Relaxed structures from a DFT study of Zn on Ge's site at the 30° Shockley partial in Ge (Fd-3m)

They can include metastable forms and reference structures, such as a clean host or a free molecule. Learned potentials proposed many of the starting structures, and made any amorphous part.

The defect in the dipole's cell (Ge575Zn), relaxed in r2SCAN:
576
Lattice="21.4749 -19.7064 0.976 20.3655 19.7064 -0.8394 0 0 16.0607" pbc="T T T"
Ge 12.513 9.422 -0.331
Ge 28.77 10.248 -0.289
Ge 17.222 6.144 -0.162
Ge 26.493 6.958 -0.198
Ge 19.523 9.417 -0.152
Ge 26.469 9.411 -0.206
Ge 14.852 10.236 -0.214
Ge 21.842 10.233 -0.151
Ge 14.877 12.707 -0.19
Ge 24.165 13.513 -0.15
Ge 21.943 2.86 -0.051
Ge 17.278 3.685 -0.092
Ge 24.247 3.681 -0.084
Ge 24.186 6.137 -0.141
Ge 19.544 6.957 -0.136
Ge 21.85 12.693 -0.12
Ge 17.217 13.517 -0.127
Ge 24.205 15.972 -0.08
Ge 17.279 15.979 -0.048
Ge 19.618 16.808 -0.027
Ge 19.747 -0.416 0.09
Ge 15.198 0.404 0.075
Ge 22.047 0.402 0.068
Ge 19.892 -2.872 0.197
Ge 12.933 -0.43 0.154
Ge 12.97 -2.902 0.287
Ge 26.899 -2.855 0.272
Ge 29.332 -6.949 0.438
Ge 10.746 -6.304 0.456
Ge 10.74 -3.896 0.456
Ge 31.667 -3.639 0.486
Ge 8.409 -7.025 0.577
Ge 31.674 -6.117 0.561
Ge 6.141 -2.894 0.696
Ge 34.029 -2.852 0.883
Ge 6.205 -0.408 0.872
Ge 3.948 0.43 0.972
Ge 41.291 -0.425 1.105
Ge 39.004 0.414 1.165
Ge 4.232 2.888 1.204
Ge 34.24 -0.396 1.33
Ge 6.6 3.689 1.281
Ge 6.648 6.157 1.373
Ge 34.552 3.758 1.486
Ge 34.578 6.198 1.533
Ge 8.997 6.94 1.585
Ge 32.245 2.983 1.694
Ge 29.956 6.998 1.658
Ge 29.941 9.44 1.686
Ge 11.351 10.257 1.656
Ge 9.6 -0.653 1.79
Ge 11.434 2.811 1.755
Ge 13.754 3.671 1.834
Ge 27.712 3.695 1.844
Ge 13.71 6.137 1.751
Ge 27.661 6.152 1.798
Ge 16.039 6.958 1.829
Ge 16.027 9.423 1.808
Ge 25.31 10.226 1.811
Ge 25.311 12.678 1.838
Ge 18.456 2.861 1.941
Ge 25.416 2.866 1.929
Ge 20.769 3.679 1.944
Ge 20.71 6.136 1.881
Ge 23.023 6.953 1.866
Ge 22.999 9.409 1.853
Ge 18.356 10.237 1.852
Ge 18.372 12.699 1.884
Ge 20.698 13.518 1.897
Ge 30.048 -0.398 2.01
Ge 25.533 0.407 2.038
Ge 20.753 15.978 1.974
Ge 23.074 16.808 1.95
Ge 16.285 -0.421 2.136
Ge 23.24 -0.415 2.077
Ge 11.747 0.384 2.134
Ge 18.585 0.406 2.096
Ge 18.76 -16.819 2.189
Ge 21.082 -15.988 2.17
Ge 21.137 -13.528 2.25
Ge 21.071 -3.69 2.216
Ge 16.422 -2.878 2.228
Ge 23.384 -2.872 2.22
Ge 16.52 -12.693 2.304
Ge 23.463 -12.708 2.267
Ge 16.523 -10.241 2.332
Ge 23.483 -10.245 2.301
Ge 18.836 -9.422 2.295
Ge 18.814 -6.966 2.283
Ge 25.803 -6.965 2.331
Ge 14.172 -6.168 2.346
Ge 21.128 -6.148 2.274
Ge 14.128 -3.712 2.292
Ge 28.09 -3.674 2.327
Ge 32.212 0.627 2.343
Ge 25.812 -9.43 2.351
Ge 28.131 -6.142 2.416
Ge 9.581 -3.01 2.43
Ge 30.414 -2.818 2.414
Ge 30.494 -10.28 2.519
Ge 11.894 -9.466 2.451
Ge 11.88 -7.026 2.476
Ge 32.848 -6.97 2.593
Ge 7.253 -6.218 2.604
Ge 7.276 -3.778 2.649
Ge 35.192 -6.169 2.787
Ge 7.58 0.377 2.797
Ge 35.238 -3.701 2.869
Ge 37.605 -2.899 2.945
Ge 2.832 -0.425 2.971
Ge 0.547 0.417 3.033
Ge 37.884 -0.439 3.164
Ge 35.621 0.393 3.256
Ge 7.801 2.825 3.271
Ge 35.691 2.879 3.44
Ge 10.176 6.081 3.629
Ge 33.425 7.005 3.561
Ge 10.171 3.585 3.688
Ge 31.096 3.873 3.675
Ge 31.087 6.282 3.681
Ge 12.512 6.934 3.733
Ge 12.516 9.416 3.691
Ge 28.786 10.234 3.723
Ge 26.502 6.967 3.814
Ge 26.474 9.42 3.808
Ge 14.852 10.238 3.805
Ge 14.873 12.711 3.833
Ge 14.947 2.853 3.887
Ge 28.864 2.881 3.853
Ge 17.269 3.678 3.925
Ge 24.25 3.683 3.932
Ge 17.215 6.139 3.854
Ge 24.195 6.14 3.873
Ge 19.537 6.956 3.879
Ge 19.522 9.416 3.862
Ge 21.842 10.235 3.862
Ge 21.858 12.695 3.892
Ge 17.213 13.517 3.896
Ge 24.175 13.517 3.861
Ge 24.226 15.976 3.929
Ge 28.908 0.406 4.012
Ge 21.947 2.862 3.963
Ge 17.268 15.98 3.98
Ge 19.605 16.807 3.996
Ge 19.788 -0.414 4.098
Ge 26.637 -0.411 4.094
Ge 15.072 0.4 4.124
Ge 22.083 0.406 4.079
Ge 22.218 -16.817 4.171
Ge 17.628 -15.985 4.22
Ge 24.558 -15.987 4.194
Ge 17.595 -3.697 4.236
Ge 19.898 -2.871 4.211
Ge 12.764 -0.456 4.232
Ge 17.668 -13.526 4.292
Ge 24.62 -13.524 4.279
Ge 19.984 -12.704 4.266
Ge 26.96 -12.713 4.345
Ge 19.995 -10.244 4.3
Ge 15.365 -9.426 4.349
Ge 22.315 -9.426 4.305
Ge 15.345 -6.975 4.342
Ge 22.297 -6.966 4.292
Ge 17.651 -6.152 4.291
Ge 24.619 -6.151 4.322
Ge 24.565 -3.691 4.255
Ge 12.971 -2.904 4.309
Ge 26.882 -2.862 4.298
Ge 13.065 -10.269 4.428
Ge 26.988 -10.242 4.373
Ge 29.327 -9.429 4.497
Ge 29.337 -6.945 4.45
Ge 10.699 -6.175 4.48
Ge 10.682 -3.712 4.488
Ge 31.683 -3.6 4.489
Ge 8.405 -7.023 4.593
Ge 31.677 -6.095 4.552
Ge 6.186 -2.924 4.701
Ge 6.404 -0.457 4.817
Ge 34.075 -2.861 4.877
Ge 4.103 0.409 4.934
Ge 32.304 0.631 4.915
Ge 34.446 -0.425 5.245
Ge 41.227 -0.426 5.163
Ge 38.94 0.414 5.234
Ge 4.256 2.878 5.207
Ge 6.616 3.681 5.276
Ge 6.658 6.152 5.377
Ge 34.582 3.771 5.469
Ge 34.589 6.208 5.544
Ge 32.286 2.985 5.586
Ge 9.003 6.942 5.595
Ge 29.95 7.015 5.727
Ge 29.939 9.452 5.728
Ge 11.347 10.273 5.666
Ge 11.402 2.793 5.785
Ge 13.701 6.121 5.772
Ge 27.656 6.157 5.818
Ge 16.032 6.949 5.846
Ge 16.026 9.415 5.822
Ge 25.307 10.23 5.824
Ge 30.267 -0.364 5.938
Ge 25.412 2.867 5.949
Ge 13.736 3.65 5.856
Ge 27.707 3.701 5.86
Ge 20.711 6.139 5.893
Ge 23.023 6.956 5.878
Ge 22.997 9.411 5.866
Ge 18.356 10.23 5.867
Ge 18.379 12.693 5.897
Ge 25.304 12.678 5.857
Ge 20.705 13.516 5.908
Ge 18.459 2.863 5.952
Ge 20.769 3.682 5.955
Ge 20.763 15.976 5.982
Ge 23.087 16.808 5.956
Ge 16.32 -0.421 6.104
Ge 23.224 -0.416 6.119
Ge 18.608 0.408 6.08
Ge 25.514 0.409 6.099
Ge 18.751 -16.818 6.214
Ge 21.076 -15.984 6.192
Ge 21.07 -3.689 6.234
Ge 16.427 -2.878 6.235
Ge 23.381 -2.872 6.243
Ge 21.134 -13.524 6.268
Ge 16.529 -12.686 6.314
Ge 23.46 -12.701 6.285
Ge 16.527 -10.236 6.347
Ge 23.485 -10.237 6.317
Ge 18.838 -9.419 6.312
Ge 18.814 -6.964 6.303
Ge 25.812 -6.953 6.346
Ge 21.127 -6.147 6.293
Ge 14.135 -3.715 6.313
Ge 28.108 -3.654 6.345
Ge 11.574 0.357 6.257
Ge 11.895 -9.466 6.439
Ge 25.816 -9.421 6.368
Ge 11.885 -7.029 6.439
Ge 14.178 -6.169 6.354
Ge 28.145 -6.127 6.428
Ge 30.445 -2.799 6.421
Ge 30.495 -10.277 6.533
Ge 32.836 -6.945 6.606
Ge 7.246 -6.224 6.625
Ge 9.549 -2.999 6.579
Ge 7.254 -3.786 6.699
Ge 35.183 -6.16 6.811
Ge 35.223 -3.689 6.906
Ge 2.904 -0.424 6.926
Ge 7.392 0.415 6.922
Ge 37.585 -2.888 6.971
Ge 0.62 0.418 6.997
Ge 37.75 -0.418 7.228
Ge 9.529 -0.647 7.254
Ge 35.45 0.445 7.342
Ge 7.764 2.848 7.305
Ge 35.654 2.914 7.468
Ge 10.166 6.087 7.648
Ge 33.43 7.009 7.576
Ge 10.153 3.593 7.71
Ge 31.155 3.703 7.676
Ge 31.134 6.163 7.686
Ge 12.505 6.938 7.747
Ge 12.514 9.423 7.699
Ge 28.77 10.252 7.742
Ge 26.487 6.973 7.825
Ge 26.466 9.42 7.819
Ge 14.853 10.235 7.817
Ge 14.879 12.705 7.842
Ge 14.963 2.852 7.9
Ge 28.866 2.892 7.865
Ge 17.277 3.685 7.939
Ge 24.242 3.686 7.947
Ge 17.222 6.144 7.869
Ge 24.184 6.142 7.887
Ge 19.543 6.958 7.895
Ge 19.523 9.417 7.879
Ge 21.843 10.234 7.879
Ge 21.851 12.694 7.911
Ge 17.219 13.516 7.903
Ge 24.166 13.514 7.881
Ge 29.086 0.444 7.965
Ge 21.939 2.861 7.976
Ge 17.282 15.978 7.984
Ge 24.205 15.972 7.951
Ge 19.621 16.808 8.002
Ge 19.744 -0.415 8.122
Ge 26.773 -0.402 8.075
Ge 15.196 0.404 8.108
Ge 22.043 0.405 8.102
Ge 22.236 -16.816 8.178
Ge 17.612 -15.985 8.242
Ge 24.572 -15.987 8.198
Ge 19.894 -2.871 8.229
Ge 12.932 -0.43 8.186
Ge 17.662 -13.524 8.31
Ge 24.628 -13.525 8.286
Ge 19.98 -12.703 8.284
Ge 19.998 -10.242 8.316
Ge 22.318 -9.422 8.322
Ge 22.306 -6.96 8.307
Ge 17.642 -6.149 8.309
Ge 24.629 -6.143 8.338
Ge 17.589 -3.691 8.254
Ge 24.579 -3.68 8.27
Ge 12.969 -2.901 8.317
Ge 26.903 -2.856 8.319
Ge 26.968 -12.718 8.354
Ge 13.05 -10.249 8.444
Ge 26.991 -10.244 8.386
Ge 15.361 -9.429 8.366
Ge 15.335 -6.977 8.36
Ge 29.328 -9.426 8.511
Ge 29.333 -6.939 8.47
Ge 10.747 -6.302 8.486
Ge 10.74 -3.895 8.487
Ge 31.665 -3.58 8.53
Ge 8.409 -7.022 8.608
Ge 31.668 -6.08 8.574
Ge 6.141 -2.894 8.726
Ge 34.045 -2.832 8.911
Ge 6.204 -0.408 8.902
Ge 3.946 0.43 9.002
Ge 41.305 -0.426 9.129
Ge 39.025 0.416 9.187
Ge 4.233 2.888 9.234
Ge 6.601 3.69 9.312
Ge 34.273 -0.381 9.355
Ge 6.649 6.159 9.403
Ge 34.56 3.767 9.518
Ge 34.585 6.206 9.565
Ge 8.997 6.944 9.615
Ge 32.255 3 9.73
Ge 29.957 7.009 9.696
Ge 29.943 9.448 9.718
Ge 11.348 10.272 9.678
Ge 9.598 -0.653 9.822
Ge 11.433 2.811 9.785
Ge 13.71 6.137 9.781
Ge 27.657 6.17 9.816
Ge 16.027 9.423 9.839
Ge 25.312 10.226 9.842
Ge 13.753 3.67 9.865
Ge 27.703 3.724 9.869
Ge 20.711 6.137 9.912
Ge 16.039 6.959 9.86
Ge 23.024 6.954 9.898
Ge 23 9.41 9.883
Ge 18.356 10.237 9.883
Ge 18.372 12.7 9.916
Ge 25.311 12.678 9.87
Ge 20.698 13.517 9.928
Ge 18.457 2.862 9.971
Ge 25.418 2.868 9.952
Ge 20.77 3.679 9.975
Ge 20.752 15.978 10.006
Ge 23.073 16.807 9.981
Ge 23.258 -0.41 10.098
Ge 30.087 -0.358 10.074
Ge 18.585 0.407 10.127
Ge 25.563 0.411 10.068
Ge 18.766 -16.817 10.22
Ge 21.086 -15.986 10.2
Ge 21.08 -3.683 10.247
Ge 16.285 -0.42 10.168
Ge 11.746 0.384 10.165
Ge 21.141 -13.525 10.28
Ge 16.526 -12.687 10.334
Ge 23.466 -12.705 10.297
Ge 23.486 -10.241 10.332
Ge 18.84 -9.417 10.325
Ge 18.819 -6.961 10.313
Ge 21.133 -6.142 10.305
Ge 14.129 -3.711 10.323
Ge 16.423 -2.877 10.259
Ge 23.396 -2.866 10.259
Ge 16.528 -10.236 10.362
Ge 25.815 -9.424 10.382
Ge 25.81 -6.957 10.364
Ge 14.173 -6.166 10.377
Ge 28.103 -3.661 10.375
Ge 32.263 0.649 10.365
Ge 30.494 -10.273 10.549
Ge 11.896 -9.462 10.483
Ge 11.882 -7.023 10.507
Ge 28.138 -6.131 10.451
Ge 9.581 -3.01 10.461
Ge 30.42 -2.789 10.473
Ge 32.842 -6.946 10.616
Ge 7.253 -6.218 10.635
Ge 7.276 -3.778 10.681
Ge 35.192 -6.162 10.814
Ge 7.577 0.377 10.829
Ge 35.237 -3.695 10.905
Ge 37.608 -2.897 10.973
Ge 2.831 -0.425 11.003
Ge 0.546 0.416 11.065
Ge 37.913 -0.44 11.183
Ge 35.661 0.395 11.274
Ge 7.8 2.825 11.302
Ge 35.697 2.879 11.47
Ge 33.428 7.007 11.593
Ge 10.171 3.586 11.718
Ge 31.094 3.871 11.713
Ge 10.175 6.083 11.659
Ge 31.093 6.279 11.713
Ge 12.514 9.425 11.715
Ge 12.51 6.939 11.76
Ge 26.505 6.965 11.846
Ge 26.475 9.417 11.84
Ge 14.85 10.242 11.834
Ge 28.787 10.233 11.757
Ge 14.948 2.854 11.917
Ge 28.85 2.895 11.856
Ge 17.215 6.139 11.885
Ge 24.198 6.138 11.901
Ge 19.538 6.955 11.91
Ge 19.522 9.416 11.893
Ge 21.842 10.234 11.894
Ge 14.869 12.715 11.863
Ge 21.857 12.695 11.924
Ge 17.209 13.518 11.926
Ge 24.175 13.514 11.893
Ge 21.952 2.862 11.992
Ge 17.271 3.678 11.956
Ge 24.257 3.68 11.963
Ge 17.265 15.981 12.011
Ge 24.225 15.975 11.961
Ge 19.602 16.807 12.027
Ge 19.795 -0.412 12.124
Ge 26.696 -0.38 12.119
Ge 22.096 0.405 12.103
Ge 28.974 0.46 12.097
Ge 22.219 -16.817 12.203
Ge 17.63 -15.982 12.25
Ge 24.558 -15.987 12.225
Ge 19.902 -2.869 12.241
Ge 15.072 0.4 12.155
Ge 17.673 -13.523 12.322
Ge 24.622 -13.523 12.309
Ge 19.987 -12.701 12.297
Ge 19.998 -10.239 12.33
Ge 22.319 -9.421 12.336
Ge 22.304 -6.958 12.322
Ge 17.654 -6.15 12.322
Ge 17.598 -3.694 12.266
Ge 24.592 -3.675 12.291
Ge 12.971 -2.904 12.339
Ge 12.764 -0.455 12.263
Ge 26.961 -12.711 12.376
Ge 26.99 -10.239 12.404
Ge 15.368 -9.424 12.38
Ge 15.347 -6.972 12.372
Ge 24.628 -6.14 12.356
Ge 26.914 -2.837 12.352
Ge 13.068 -10.267 12.458
Ge 29.328 -9.422 12.528
Ge 29.343 -6.935 12.487
Ge 10.7 -6.176 12.511
Ge 10.682 -3.712 12.519
Ge 8.405 -7.024 12.625
Ge 31.681 -6.078 12.582
Ge 31.673 -3.58 12.57
Ge 6.184 -2.925 12.732
Ge 6.401 -0.457 12.849
Ge 34.076 -2.842 12.904
Ge 32.279 0.557 12.907
Ge 4.098 0.409 12.968
Ge 34.457 -0.401 13.242
Ge 41.225 -0.426 13.198
Ge 4.256 2.878 13.238
Ge 38.936 0.412 13.269
Ge 6.616 3.681 13.307
Ge 6.658 6.152 13.407
Ge 34.569 3.763 13.495
Ge 32.289 2.923 13.596
Ge 34.588 6.201 13.574
Ge 9.002 6.942 13.625
Ge 11.347 10.273 13.695
Ge 11.402 2.794 13.815
Ge 13.699 6.124 13.8
Ge 29.953 7.005 13.76
Ge 29.941 9.445 13.76
Ge 13.736 3.652 13.885
Ge 27.717 3.694 13.893
Ge 20.714 6.137 13.923
Ge 27.658 6.15 13.851
Ge 16.031 6.95 13.876
Ge 23.027 6.952 13.908
Ge 16.024 9.417 13.851
Ge 22.998 9.408 13.897
Ge 18.355 10.231 13.897
Ge 25.31 10.223 13.857
Ge 18.376 12.694 13.927
Ge 25.305 12.674 13.89
Ge 20.702 13.515 13.939
Zn 30.299 -0.365 13.982
Ge 18.462 2.863 13.983
Ge 25.42 2.863 13.979
Ge 20.774 3.679 13.987
Ge 20.76 15.976 14.013
Ge 23.085 16.808 13.987
Ge 16.323 -0.421 14.132
Ge 23.235 -0.412 14.145
Ge 18.614 0.407 14.108
Ge 25.532 0.403 14.123
Ge 18.749 -16.819 14.244
Ge 21.074 -15.986 14.223
Ge 21.134 -13.525 14.299
Ge 16.529 -12.689 14.343
Ge 23.46 -12.703 14.316
Ge 23.485 -10.238 14.348
Ge 18.839 -9.419 14.343
Ge 18.815 -6.963 14.333
Ge 21.129 -6.146 14.323
Ge 14.135 -3.715 14.343
Ge 21.074 -3.687 14.263
Ge 16.427 -2.878 14.265
Ge 23.387 -2.869 14.272
Ge 11.574 0.357 14.287
Ge 16.527 -10.237 14.377
Ge 25.816 -9.423 14.399
Ge 25.817 -6.954 14.377
Ge 14.178 -6.17 14.385
Ge 28.168 -3.64 14.389
Ge 11.895 -9.469 14.47
Ge 11.885 -7.03 14.47
Ge 28.145 -6.118 14.463
Ge 30.491 -2.733 14.523
Ge 30.495 -10.277 14.563
Ge 32.834 -6.946 14.634
Ge 9.548 -3 14.609
Ge 7.246 -6.225 14.656
Ge 7.253 -3.787 14.729
Ge 35.179 -6.155 14.841
Ge 35.218 -3.683 14.931
Ge 37.579 -2.888 15.002
Ge 2.9 -0.424 14.961
Ge 0.612 0.417 15.034
Ge 7.392 0.415 14.952
Ge 9.529 -0.647 15.283
Ge 37.731 -0.417 15.262
Ge 7.765 2.848 15.336
Ge 35.423 0.44 15.366
Ge 35.644 2.907 15.494
Ge 33.424 6.997 15.603
Ge 10.153 3.592 15.74
Ge 31.145 3.658 15.684
Ge 10.166 6.087 15.678
Ge 31.132 6.13 15.714
Ge 12.505 6.939 15.777
Ge 29.077 0.379 15.931
Ge 28.853 2.841 15.9
Ge 14.963 2.853 15.929
Ge 26.766 -0.39 16.131
Ge 22.233 -16.817 16.21
Ge 24.57 -15.989 16.228
Ge 17.604 -15.989 16.271
Ge 17.658 -13.528 16.341
Ge 24.627 -13.526 16.317
Ge 19.977 -12.706 16.314
Ge 19.995 -10.245 16.346
Ge 22.303 -6.964 16.337
Ge 17.641 -6.152 16.339
Ge 17.588 -3.693 16.283
Ge 24.578 -3.684 16.298
Ge 26.966 -12.722 16.385
Ge 26.989 -10.249 16.416
Ge 15.358 -9.435 16.396
Ge 22.316 -9.425 16.351
Ge 15.333 -6.981 16.39
Ge 24.626 -6.147 16.365
Ge 13.047 -10.258 16.474
Ge 29.325 -9.434 16.542
